Relaxed surfaces of Ti2N2S (P63/mmc)

Miller indices refer to the conventional cell with roughly a = 3.4 Å, c = 12.1 Å. A slab's termination, or an adsorbate's site, needn't be the most stable one. Unless it was free, the lattice is the bulk crystal's, which may come from another functional.

A (0001) slab (8 N, 4 S and 8 Ti atoms), relaxed in r2SCAN:
20
Lattice="3.3886 0 0 0 5.8692 0 0 0 26.8067" pbc="T T F"
S 0 0.09 7.506
Ti 1.694 5.033 9.043
Ti 0 1.884 9.305
N 0 3.785 9.354
N 1.694 1.032 9.629
N 1.694 4.865 11.117
N 0 1.953 11.28
Ti 0 3.909 11.479
Ti 1.694 0.951 11.664
S 1.694 2.911 13.424
S 0 5.845 13.382
Ti 0 3.886 15.142
Ti 1.694 0.974 15.328
N 1.694 4.887 15.526
N 0 1.93 15.69
N 0 3.966 17.178
N 1.694 0.85 17.453
Ti 1.694 4.818 17.501
Ti 0 2.098 17.763
S 1.694 3.024 19.301

A (0001) slab (4 N, 2 S and 4 Ti atoms), relaxed in r2SCAN:
10
Lattice="3.3886 0 0 -1.6943 2.9346 0 0 0 25.161" pbc="T T F"
N 0 1.956 7.278
Ti 1.694 0.978 7.779
S 0 0 9.557
Ti 1.694 0.978 11.369
N 0 1.956 11.759
N 1.694 0.978 13.402
Ti 0 1.956 13.792
S 0 0 15.604
Ti 0 1.956 17.382
N 1.694 0.978 17.883
